Relaxed surfaces of La2NiSi (Amm2)

Miller indices refer to the conventional cell with roughly a = 4.2 Å, b = 4.2 Å, c = 11.3 Å. A slab's termination, or an adsorbate's site, needn't be the most stable one. Unless it was free, the lattice is the bulk crystal's, which may come from another functional.

A (001) slab (4 La, 2 Ni and 2 Si atoms), relaxed in RPBE with the first 4 atoms held:
8
Lattice="4.2765 0 0 0 4.3318 0 0 0 24.2005" pbc="T T F"
La 0 0 6.618
Si 2.138 2.166 7.448
Ni 0 2.166 8.671
La 2.138 0 9.644
La 0 2.166 12.143
Si 2.138 0 13.024
Ni 0 0 14.188
La 2.138 2.166 15.179

A (001) slab (4 La, 2 Ni and 2 Si atoms), relaxed in RPBE with the first 4 atoms held:
8
Lattice="4.2765 0 0 0 4.3318 0 0 0 24.2005" pbc="T T F"
La 2.138 2.166 6.611
Ni 0 0 7.603
Si 2.138 0 8.772
La 0 2.166 9.644
La 2.138 0 12.13
Ni 0 2.166 13.185
Si 2.138 2.166 14.344
La 0 0 15.184

A (001) slab with CO added as an adsorbate (1 C, 8 La, 4 Ni, 1 O and 4 Si atoms), relaxed in RPBE with the first 8 atoms held:
18
Lattice="4.2765 4.3318 0 -4.2765 4.3318 0 0 0 24.2005" pbc="T T F"
La 0 0 6.618
La 0 4.332 6.618
Si -2.138 2.166 7.448
Si 2.138 2.166 7.448
Ni 0 2.166 8.671
Ni 0 6.498 8.671
La -2.138 4.332 9.644
La 2.138 4.332 9.644
La 0.037 2.158 12.131
La 0.038 6.506 12.131
Si -2.058 4.332 13.048
Si 2.148 4.332 13.014
Ni -4.234 4.332 14.121
Ni 0.035 4.331 14.273
La -1.934 2.087 15.285
La -1.932 6.577 15.286
C 0.538 4.332 15.939
O 1.466 4.331 16.809

A (001) slab with CO added as an adsorbate (1 C, 8 La, 4 Ni, 1 O and 4 Si atoms), relaxed in RPBE with the first 8 atoms held:
18
Lattice="4.2765 4.3318 0 -4.2765 4.3318 0 0 0 24.2005" pbc="T T F"
La 0 0 6.618
La 0 4.332 6.618
Si -2.138 2.166 7.448
Si 2.138 2.166 7.448
Ni 0 2.166 8.671
Ni 0 6.498 8.671
La -2.138 4.332 9.644
La 2.138 4.332 9.644
La 0 2.133 12.134
La 0 6.531 12.134
Si -2.066 4.332 13.036
Si 2.066 4.332 13.036
Ni 0 0 14.145
Ni 0 4.332 14.389
La -2.138 2.166 15.214
La 2.138 2.166 15.214
C 0 4.332 16.123
O 0 4.332 17.339
